Relaxed structures from a DFT study of randomly placed interstitial H atoms in RuAl (Pm-3m); 2.8 per 100 lattice sites

They can include metastable forms, forms that only their symmetry keeps from distorting, and reference structures, such as a clean host or a free molecule. Many lattices were held, and may come from another functional. Learned potentials proposed many of the starting structures, and made any amorphous part.

A periodic cell (106 Al, 6 H and 106 Ru atoms), relaxed in PBEsol with the lattice free:
218
Lattice="-0.0031 -11.9308 5.9719 2.9831 -5.966 -11.9465 14.9203 2.9866 2.9859" pbc="T T T"
Al 4.483 -7.474 -10.441
H 5.976 -4.476 -9.493
Ru 2.979 -8.954 -8.951
Ru 8.946 -5.961 -8.954
Ru 5.977 -8.942 -8.95
Ru 2.987 -5.971 -8.949
Ru 5.97 -6.042 -8.925
Ru 11.918 -5.969 -8.94
Al 4.487 -13.408 -7.482
Al 4.479 -10.441 -7.463
Al 7.459 -10.447 -7.462
Al 10.435 -7.467 -7.458
Al 13.419 -7.435 -7.454
Al 4.463 -4.473 -7.455
Al 7.472 -4.471 -7.451
Al 10.438 -4.47 -7.462
Al 13.424 -4.469 -7.469
Al 16.405 -4.474 -7.457
Al 4.451 -7.477 -7.442
Al 7.491 -7.467 -7.447
Ru 2.986 -14.854 -5.984
Ru 5.965 -14.912 -5.97
Ru 2.977 -11.933 -5.971
Ru 5.985 -11.94 -5.986
Ru 8.955 -11.93 -5.975
Ru 11.924 -11.93 -5.97
Ru 2.979 -8.96 -5.96
Ru 8.955 -8.956 -5.963
Ru 5.984 -8.94 -5.982
Ru 11.931 -8.946 -5.971
Ru 14.912 -8.942 -5.978
Ru 2.979 -5.965 -5.967
Ru 5.97 -5.967 -5.979
Ru 8.956 -5.965 -5.967
Ru 11.93 -5.965 -5.975
Ru 14.915 -5.958 -5.968
Ru 2.98 -2.987 -5.964
Ru 5.969 -2.984 -5.972
Ru 8.957 -2.984 -5.966
Ru 11.933 -2.977 -5.974
Ru 14.903 -2.997 -5.957
Al 4.407 -16.397 -4.508
Al 7.533 -16.386 -4.517
Al 10.44 -16.392 -4.472
Al 4.485 -13.405 -4.484
Al 7.473 -13.418 -4.491
Al 10.44 -13.42 -4.48
Al 13.413 -13.419 -4.477
Al 4.573 -10.443 -4.529
Al 7.462 -10.441 -4.48
Al 10.444 -10.439 -4.477
Al 13.416 -10.443 -4.486
Al 16.399 -10.43 -4.5
Al 4.489 -7.453 -4.49
Al 7.46 -7.454 -4.479
Al 10.443 -7.457 -4.479
Al 13.419 -7.455 -4.484
Al 16.405 -7.455 -4.481
Al 1.49 -4.483 -4.48
Al 4.474 -4.485 -4.488
Al 7.457 -4.48 -4.487
Al 10.453 -4.481 -4.485
Al 13.409 -4.474 -4.48
Al 16.417 -4.475 -4.475
Al 10.448 -1.488 -4.482
Al 13.423 -1.492 -4.477
Al 16.411 -1.488 -4.477
H 2.979 -10.432 -3.6
Ru 2.982 -14.899 -2.981
Ru 8.95 -14.905 -2.98
Ru 11.917 -14.89 -2.965
Ru 14.925 -14.906 -2.994
Ru 5.971 -14.838 -2.957
H 17.253 -13.415 -2.984
Ru 2.978 -11.982 -2.966
Ru 5.975 -11.937 -2.979
Ru 8.953 -11.925 -2.989
Ru 11.932 -11.93 -2.985
Ru 14.92 -11.934 -2.994
Ru 14.899 -8.96 -3.007
Ru 2.988 -8.884 -2.968
Ru 5.971 -8.942 -2.981
Ru 8.948 -8.947 -2.989
Ru 11.931 -8.948 -2.988
Ru 2.987 -5.973 -2.988
Ru 5.972 -5.962 -2.986
Ru 8.951 -5.965 -2.99
Ru 11.931 -5.968 -2.984
Ru 14.902 -5.951 -3.002
Ru 2.99 -2.986 -2.995
Ru 5.952 -2.997 -3.006
Ru 8.962 -3.004 -3.013
Ru 11.933 -2.986 -2.989
Ru 14.918 -2.986 -2.992
Al 16.313 -7.466 -1.553
Al 7.462 -1.546 -1.612
Al 4.47 -13.415 -1.455
Al 7.482 -13.403 -1.47
Al 10.433 -13.409 -1.484
Al 13.431 -13.419 -1.49
Al 1.481 -10.437 -1.485
Al 4.487 -10.438 -1.487
Al 7.462 -10.437 -1.494
Al 10.441 -10.438 -1.496
Al 13.422 -10.439 -1.499
Al 16.387 -10.436 -1.494
Al 1.479 -7.453 -1.488
Al 7.462 -7.453 -1.493
Al 10.432 -7.462 -1.501
Al 13.423 -7.46 -1.503
Al 4.495 -7.439 -1.476
Al 1.5 -4.463 -1.504
Al 4.476 -4.474 -1.491
Al 7.461 -4.47 -1.501
Al 10.442 -4.467 -1.49
Al 13.422 -4.471 -1.49
Al 16.4 -4.465 -1.503
Al 1.516 -1.499 -1.505
Al 4.472 -1.497 -1.504
Al 10.422 -1.516 -1.522
Al 13.443 -1.501 -1.509
Al 16.349 -13.418 -1.383
Ru 2.979 -11.921 0.002
Ru 5.97 -11.921 0.005
Ru 8.954 -11.92 0.005
Ru 11.934 -11.928 -0.001
Ru 14.895 -11.914 0.016
Ru 2.988 -8.947 -0.004
Ru 5.972 -8.943 -0.001
Ru 8.95 -8.945 -0.004
Ru 11.932 -8.947 -0.008
Ru 14.911 -8.949 0.004
Ru 2.978 -5.961 0
Ru 5.974 -5.956 0
Ru 8.948 -5.962 -0.007
Ru 11.921 -5.98 -0.021
Ru 14.928 -5.975 -0.016
Ru 2.992 -2.983 -0.001
Ru 5.978 -2.976 -0.005
Ru 8.94 -2.977 0
Ru 11.938 -2.969 0.006
Ru 14.916 -2.98 0.006
H 7.473 -0.663 -0.004
Ru 0.023 -0.044 0.004
Ru 2.994 0.004 0.01
Ru 5.933 0.005 -0.016
Ru 9.001 0.018 -0.008
Ru 11.913 -0.045 -0.042
Ru 14.935 0.015 -0.023
Al 13.422 -4.565 1.437
Al 1.497 -13.415 1.483
Al 4.472 -13.417 1.486
Al 7.455 -13.425 1.483
Al 1.493 -10.434 1.491
Al 4.475 -10.433 1.489
Al 7.456 -10.433 1.489
Al 10.447 -10.432 1.489
Al 13.414 -10.43 1.502
Al 16.395 -10.446 1.511
Al 1.51 -7.47 1.505
Al 4.476 -7.451 1.487
Al 7.457 -7.451 1.486
Al 10.44 -7.453 1.487
Al 13.424 -7.454 1.487
Al 1.514 -4.457 1.515
Al 4.478 -4.473 1.486
Al 7.458 -4.47 1.495
Al 10.439 -4.479 1.474
Al 4.489 -1.504 1.49
Al 10.429 -1.488 1.502
Al 13.442 -1.394 1.452
Al 13.516 1.491 1.524
Al 7.456 -1.544 1.603
Al 10.351 1.512 1.567
H 13.43 -2.988 2.388
Ru 2.985 -11.927 2.982
Ru 5.961 -11.926 2.975
Ru 8.947 -11.926 2.969
Ru 11.933 -11.933 2.981
Ru 14.916 -11.93 2.985
Ru 2.989 -8.947 2.985
Ru 5.967 -8.941 2.98
Ru 8.943 -8.94 2.97
Ru 11.931 -8.934 2.979
Ru 14.917 -8.941 2.983
Ru 0.001 -5.962 2.984
Ru 2.992 -5.963 2.986
Ru 5.966 -5.965 2.983
Ru 8.943 -5.96 2.974
Ru 11.929 -5.959 2.98
Ru 14.92 -5.957 2.986
Ru 5.956 -3.004 3.001
Ru 8.969 -2.997 3.002
Ru 11.876 -2.982 3.005
Ru 14.983 -2.975 3.013
Ru 11.935 0.009 2.982
Ru 14.936 0 3.003
Al 10.429 -10.423 4.436
Al 1.503 -10.438 4.469
Al 4.468 -10.428 4.466
Al 7.46 -10.43 4.461
Al 13.432 -10.433 4.462
Al 4.48 -7.459 4.475
Al 7.462 -7.448 4.469
Al 10.414 -7.438 4.456
Al 13.44 -7.437 4.459
Al 7.46 -4.476 4.482
Al 10.427 -4.49 4.492
Al 13.425 -4.478 4.487
Al 13.422 -1.476 4.489
Ru 11.916 -8.895 5.929
Ru 5.981 -8.935 5.956
Ru 8.946 -8.941 5.965
Ru 14.926 -8.942 5.961
Ru 11.916 -5.96 5.958
Ru 14.926 -5.956 5.97
H 11.919 -10.436 6.584
Al 13.384 -7.447 7.362

A periodic cell (106 Al, 6 H and 106 Ru atoms), relaxed in PBEsol with the lattice free:
218
Lattice="-2.9815 5.9724 -11.9455 2.9819 -11.9458 -5.9734 -14.9069 -2.9857 -0.0001" pbc="T T T"
Ru -14.891 -8.939 -17.901
Al -13.407 -7.457 -16.418
Al -10.453 -7.451 -16.414
Al -7.442 -7.452 -16.421
Al -4.494 -7.443 -16.409
Al -7.463 -4.473 -16.435
Al -4.468 -4.475 -16.427
Al -1.486 -4.475 -16.426
Ru -11.927 -8.959 -14.927
Ru -8.951 -8.957 -14.943
Ru -14.899 -5.969 -14.932
Ru -11.926 -5.965 -14.926
Ru -8.95 -5.963 -14.932
Ru -2.972 -5.959 -14.933
Ru 0.013 -5.965 -14.928
Ru -5.981 -5.946 -14.942
Ru -14.905 -2.991 -14.93
Ru -11.923 -2.989 -14.928
Ru -8.947 -2.989 -14.935
Ru -5.964 -2.991 -14.937
Ru -2.974 -2.989 -14.937
Al -4.506 -7.448 -13.555
Al -7.456 -1.505 -13.451
Al -4.456 -1.516 -13.454
Al -4.406 1.377 -13.451
Al -7.511 1.471 -13.546
Al -13.414 -10.45 -13.433
Al -10.436 -10.448 -13.439
Al -13.412 -7.464 -13.434
Al -10.435 -7.464 -13.439
Al -1.476 -7.462 -13.45
Al -7.475 -7.447 -13.448
Al -13.414 -4.477 -13.436
Al -10.434 -4.478 -13.435
Al -7.454 -4.477 -13.432
Al -4.477 -4.473 -13.444
Al -1.474 -4.468 -13.45
Al -16.401 -1.503 -13.436
Al -13.417 -1.493 -13.437
Al -10.433 -1.495 -13.436
Al -1.484 -1.501 -13.437
Ru -5.953 -8.885 -11.963
Ru -11.926 0.007 -11.951
H -6.583 1.483 -11.951
Ru -11.923 -8.955 -11.945
Ru -8.945 -8.953 -11.947
Ru -2.964 -9.007 -11.945
Ru 0 -8.959 -11.944
H -3.624 -7.463 -11.943
Ru -14.901 -5.972 -11.947
Ru -11.923 -5.971 -11.946
Ru -8.946 -5.969 -11.943
Ru -5.955 -5.981 -11.942
Ru 0.002 -5.972 -11.946
Ru -2.962 -5.919 -11.944
Ru -14.905 -2.987 -11.947
Ru -11.924 -2.983 -11.948
Ru -8.943 -2.989 -11.946
Ru -5.96 -2.98 -11.945
Ru -2.976 -2.999 -11.945
Ru -5.943 -0.063 -11.944
Ru -14.923 -0.014 -11.935
Ru -8.925 -0.016 -11.937
Ru -2.967 -0.023 -11.932
Ru -14.908 2.991 -11.941
Ru -11.928 3.007 -11.882
Ru -8.935 2.984 -11.946
Ru -5.962 3.046 -11.884
Ru -2.992 2.985 -11.949
H -5.964 -10.447 -11.364
Al -13.415 -10.451 -10.456
Al -10.44 -10.449 -10.454
Al -13.413 -7.467 -10.456
Al -10.436 -7.465 -10.455
Al -13.416 -4.479 -10.461
Al -10.437 -4.479 -10.456
Al -7.451 -4.481 -10.458
Al -13.414 -1.489 -10.458
Al -10.438 -1.491 -10.459
Al -1.484 -1.502 -10.452
Al -16.399 1.493 -10.452
Al -13.431 1.485 -10.45
Al -10.429 1.481 -10.453
Al -1.501 1.495 -10.455
Al -7.545 -10.452 -10.405
Al -4.39 -10.455 -10.392
Al -7.462 -7.459 -10.442
Al -1.476 -7.464 -10.441
Al -4.475 -4.478 -10.444
Al -1.48 -4.475 -10.443
Al -7.456 -1.505 -10.439
Al -4.456 -1.512 -10.435
Al -4.448 1.48 -10.436
Al -4.448 4.503 -10.431
Al -4.512 -7.457 -10.334
Al -7.508 1.483 -10.349
Ru -11.927 -11.941 -8.957
Ru -5.964 -11.943 -8.962
Ru -11.928 -8.96 -8.963
Ru -5.978 -8.974 -8.95
Ru 0.008 -8.957 -8.956
Ru -11.923 -5.975 -8.965
Ru -8.945 -5.971 -8.963
Ru -2.972 -5.967 -8.951
Ru 0.007 -5.973 -8.958
Ru -14.92 -2.972 -8.976
Ru -11.926 -2.985 -8.971
Ru -8.945 -2.992 -8.967
Ru -5.96 -2.996 -8.958
Ru -2.976 -2.991 -8.953
Ru -0.007 -2.998 -8.973
Ru -14.912 0.001 -8.959
Ru -11.933 0.005 -8.965
Ru -5.954 -0.009 -8.96
Ru -2.97 -0.008 -8.955
Ru -8.974 2.989 -8.952
Ru -5.951 2.989 -8.968
Ru -2.974 2.988 -8.953
Ru -8.963 -11.946 -8.944
Ru -2.962 -8.95 -8.941
Ru -8.957 -8.949 -8.947
Ru -5.978 -5.957 -8.942
Ru -8.96 -0.015 -8.944
Al -13.465 -4.477 -7.568
Al -10.434 -13.436 -7.458
Al -13.411 -10.45 -7.464
Al -7.46 -10.457 -7.461
Al -4.473 -10.452 -7.464
Al -1.48 -10.452 -7.462
Al -10.442 -10.447 -7.461
Al 1.489 -10.442 -7.458
Al -13.422 -7.47 -7.476
Al -10.43 -7.472 -7.478
Al -7.459 -7.467 -7.465
Al -4.474 -7.468 -7.462
Al -1.481 -7.462 -7.462
Al -10.427 -4.479 -7.479
Al -7.464 -4.474 -7.459
Al -4.465 -4.481 -7.462
Al -1.483 -4.479 -7.459
Al -13.425 -1.487 -7.479
Al -10.447 -1.5 -7.49
Al -7.438 -1.51 -7.477
Al -4.467 -1.497 -7.463
Al -1.483 -1.495 -7.466
Al -10.453 1.498 -7.471
Al -7.448 1.492 -7.483
Al -4.458 1.485 -7.48
Al -1.487 1.494 -7.46
Ru -11.921 -11.943 -5.97
Ru -8.948 -11.939 -5.969
Ru -5.965 -11.948 -5.974
Ru -2.982 -11.933 -5.973
Ru -0.002 -11.946 -5.966
Ru -11.926 -8.951 -5.972
Ru -8.946 -8.963 -5.972
Ru -5.968 -8.959 -5.976
Ru -2.978 -8.96 -5.976
Ru 0.003 -8.958 -5.971
Ru -11.911 -6.034 -5.974
Ru -8.95 -5.976 -5.976
Ru -5.965 -5.981 -5.98
Ru -2.975 -5.977 -5.977
Ru 0.006 -5.977 -5.975
H -12.553 -4.486 -5.972
Ru -14.897 -2.987 -5.975
Ru -8.951 -2.98 -5.967
Ru -5.958 -2.991 -5.981
Ru -2.974 -2.987 -5.968
Ru 0.009 -2.982 -5.975
Ru -11.918 -2.934 -5.977
Ru -8.945 -0.06 -5.996
Ru -14.905 0.005 -5.974
Ru -11.933 0 -5.979
Ru -5.96 0.01 -5.983
Ru -2.973 0 -5.976
Al -7.455 -10.451 -4.482
Al -10.433 -10.448 -4.478
Al -13.428 -7.473 -4.475
Al -10.422 -7.477 -4.464
Al -7.466 -7.473 -4.489
Al -4.466 -7.477 -4.491
Al -1.489 -7.472 -4.485
Al 1.503 -7.473 -4.487
Al -10.438 -4.49 -4.474
Al -7.45 -4.489 -4.495
Al -4.479 -4.496 -4.501
Al -1.479 -4.49 -4.489
Al -13.421 -1.48 -4.478
Al -10.454 -1.473 -4.469
Al -7.432 -1.482 -4.492
Al -4.478 -1.477 -4.498
Al -1.478 -1.483 -4.484
Al -4.454 1.486 -4.467
Al -1.489 1.498 -4.486
Al -13.47 -4.481 -4.379
Ru -8.942 -2.968 -3.05
Ru -11.94 -5.992 -2.994
Ru -8.942 -5.969 -2.982
Ru -5.968 -6.007 -3.02
Ru -2.977 -5.984 -2.997
Ru 0.02 -5.998 -3.004
Ru -14.906 -2.953 -2.985
Ru -11.927 -2.982 -2.983
Ru -5.971 -2.976 -3.008
Ru -2.996 -2.986 -3.045
Ru -0.019 -2.999 -2.969
Ru -5.95 -0.005 -2.974
Ru -2.979 0.003 -2.989
Al -13.424 -4.478 -1.485
Al -10.53 -4.53 -1.493
Al -7.361 -4.53 -1.497
H -8.947 -3.58 -1.493
H -2.352 -2.998 -1.499
Al -10.446 -1.481 -1.491
Al -7.443 -1.484 -1.491
Al -4.485 -1.481 -1.497
Al -1.436 -1.387 -1.496

A periodic cell (106 Al, 6 H and 106 Ru atoms), relaxed in PBEsol with the lattice free:
218
Lattice="-0.0012 -5.9664 11.9351 -8.9532 8.9551 5.9714 -11.9404 -8.9573 -2.9865" pbc="T T T"
Al -13.426 -7.46 -1.492
Al -10.503 -7.367 -1.49
Ru -11.934 -8.946 0.002
Ru -14.941 -5.99 -0.014
Ru -8.933 -5.98 -0.009
Ru -11.95 -5.946 0.019
Ru -8.943 -2.986 0.002
Ru -5.957 -2.987 0.002
Al -13.427 -7.469 1.489
Al -10.455 -7.448 1.502
Al -16.432 -4.486 1.488
Al -13.542 -4.526 1.499
Al -10.339 -4.526 1.498
Al -7.443 -4.479 1.491
Al -4.465 -4.476 1.495
H -11.941 -3.613 1.502
Al -13.445 -1.486 1.495
Al -10.434 -1.484 1.494
Al -7.448 -1.491 1.485
Al -4.468 -1.494 1.492
Al -1.5 -1.481 1.512
Al -4.473 1.481 1.483
Ru -17.904 0.018 2.91
Ru -11.942 -8.95 2.992
Ru -8.952 -8.95 2.984
Ru -14.949 -6.016 2.969
Ru -11.94 -5.96 2.989
Ru -8.918 -5.994 2.988
Ru -5.954 -5.966 2.99
Ru -17.917 -2.991 2.994
Ru -14.949 -2.975 2.982
Ru -8.928 -2.969 2.974
Ru -5.959 -2.985 2.984
Ru -2.985 -2.983 2.992
Ru -20.887 -0.004 2.99
Ru -14.918 0.024 2.969
Ru -11.938 -0.001 2.981
Ru -8.945 -0.001 2.98
Ru -5.963 -0.008 2.979
Ru -2.983 0.001 2.988
Ru -8.955 2.981 2.984
Ru -5.957 2.969 2.968
Ru -11.938 -2.97 3.051
Al -16.433 -4.583 4.428
Al -13.543 -4.5 4.423
Al -10.332 -4.483 4.429
Al -16.407 -1.398 4.426
Al -7.412 4.479 4.382
Al -13.434 -10.447 4.476
Al -10.447 -10.445 4.475
Al -13.441 -7.468 4.472
Al -10.437 -7.463 4.472
Al -7.447 -7.466 4.487
Al -7.444 -4.477 4.477
Al -4.47 -4.475 4.481
Al -19.454 -1.569 4.486
Al -13.454 -1.461 4.47
Al -10.42 -1.473 4.48
Al -7.449 -1.486 4.474
Al -4.474 -1.493 4.478
Al -1.489 -1.488 4.482
H -18.486 0.011 4.479
Al -16.394 1.512 4.474
Al -13.424 1.493 4.481
Al -10.457 1.477 4.462
Al -7.456 1.479 4.462
Al -4.49 1.477 4.472
Al -13.42 4.48 4.483
Al -10.46 4.473 4.464
H -11.944 -4.476 5.336
H -16.414 -2.988 5.349
Ru -11.943 -11.933 5.966
Ru -14.932 -8.965 5.963
Ru -11.94 -8.95 5.963
Ru -8.947 -8.961 5.964
Ru -14.933 -5.98 5.976
Ru -11.937 -6.026 5.987
Ru -8.94 -5.976 5.974
Ru -5.957 -5.967 5.97
Ru -17.952 -2.973 6.01
Ru -14.871 -2.981 5.996
Ru -8.929 -2.968 5.961
Ru -5.96 -2.983 5.968
Ru -2.983 -2.984 5.972
Ru -0.006 -2.985 5.979
Ru -11.954 -2.918 5.971
Ru -17.888 0.006 6.043
Ru -14.923 0.011 5.979
Ru -11.933 -0.004 5.974
Ru -8.945 0.009 5.975
Ru -5.97 -0.007 5.972
Ru -2.987 -0.004 5.968
Ru -8.977 2.918 5.972
Ru -14.908 2.992 5.973
Ru -11.932 2.983 5.973
Ru -5.995 2.968 5.956
H -8.347 4.468 5.968
Ru -11.931 5.973 5.975
Ru -8.988 6.016 5.962
Al -7.441 -7.475 7.447
Al -10.427 -4.421 7.379
Al -13.436 -10.439 7.455
Al -10.446 -10.439 7.461
Al -16.415 -7.472 7.469
Al -13.456 -7.488 7.458
Al -10.429 -7.486 7.46
Al -4.474 -7.459 7.462
Al -16.415 -4.491 7.482
Al -13.438 -4.484 7.478
Al -7.447 -4.468 7.452
Al -4.474 -4.476 7.462
Al -1.491 -4.475 7.465
Al -19.424 -1.485 7.487
Al -16.396 -1.488 7.499
Al -13.43 -1.467 7.491
Al -10.429 -1.484 7.473
Al -7.457 -1.494 7.469
Al -4.477 -1.496 7.462
Al -16.387 1.505 7.474
Al -13.422 1.494 7.466
Al -10.457 1.478 7.483
Al -7.454 1.483 7.479
Al -4.49 1.478 7.466
Al -10.458 4.474 7.481
Al -7.421 4.46 7.559
Ru -11.956 -11.92 8.939
Ru -8.951 -11.932 8.947
Ru -14.934 -8.963 8.952
Ru -11.941 -8.954 8.962
Ru -8.943 -8.953 8.953
Ru -5.961 -8.954 8.955
Ru -17.912 -5.974 8.961
Ru -14.922 -5.971 8.961
Ru -11.997 -5.99 8.954
Ru -8.881 -5.987 8.954
Ru -5.968 -5.967 8.953
Ru -2.984 -5.964 8.951
H -10.44 -5.38 8.956
Ru -17.911 -2.987 8.96
Ru -14.921 -2.986 8.965
Ru -11.928 -2.99 8.958
Ru -8.949 -2.991 8.961
Ru -5.963 -2.987 8.955
Ru -2.982 -2.985 8.954
Ru -14.912 0.008 8.971
Ru -11.933 0 8.968
Ru -8.949 -0.005 8.965
Ru -5.969 -0.006 8.961
Ru -11.937 2.984 8.964
Ru -8.961 2.975 8.963
Ru -5.961 2.968 8.98
Ru -8.964 5.96 8.975
Al -13.445 -10.451 10.44
Al -10.437 -10.445 10.439
Al -7.455 -10.443 10.444
Al -16.416 -7.457 10.442
Al -10.428 -7.462 10.447
Al -4.471 -7.458 10.446
Al -19.401 -4.474 10.448
Al -16.418 -4.474 10.449
Al -4.474 -4.478 10.445
Al -1.489 -4.476 10.445
Al -16.413 -1.491 10.446
Al -13.423 -1.493 10.447
Al -7.459 -1.494 10.448
Al -4.478 -1.495 10.445
Al -13.458 -7.464 10.451
Al -7.442 -7.472 10.46
Al -13.43 -4.468 10.457
Al -7.451 -4.468 10.456
Al -10.446 -4.426 10.54
Al -10.443 -1.494 10.452
Al -13.422 1.495 10.455
Al -10.444 1.492 10.455
Al -7.464 1.489 10.455
Al -10.447 4.474 10.457
Al -7.473 4.463 10.47
Ru -14.933 -8.955 11.934
Ru -11.94 -8.938 11.886
Ru -17.913 -5.962 11.942
Ru -14.929 -5.96 11.936
Ru -11.94 -5.974 11.939
Ru -8.945 -5.967 11.937
Ru -5.961 -5.968 11.936
Ru -2.981 -5.963 11.937
Ru -17.911 -2.976 11.937
Ru -14.919 -2.975 11.938
Ru -5.965 -2.982 11.937
Ru -2.984 -2.984 11.933
Ru -14.913 -0.002 11.941
Ru -11.934 0.003 11.943
Ru -8.953 0.002 11.941
Ru -5.969 0 11.94
Ru -11.933 2.987 11.946
Ru -8.956 2.983 11.948
Ru -11.946 -2.966 11.955
Ru -8.941 -2.97 11.954
Al -16.415 -7.467 13.416
Al -19.418 -4.456 13.421
Al -13.425 -4.471 13.424
Al -10.447 -4.476 13.432
Al -7.458 -4.478 13.427
Al -16.405 -4.449 13.414
Al -16.411 -1.487 13.432
Al -13.429 -1.482 13.436
Al -10.445 -1.486 13.435
Al -7.457 -1.485 13.431
Al -4.477 -1.491 13.426
Al -10.446 1.495 13.434
Al -7.463 1.495 13.433
Ru -14.914 -2.973 14.921
Ru -11.941 -2.981 14.92
Ru -11.939 0.007 14.922
Ru -8.959 0.005 14.921
Ru -5.958 0.014 14.906
Ru -8.951 2.992 14.92
Al -10.456 1.512 16.401
Al -7.465 1.49 16.402
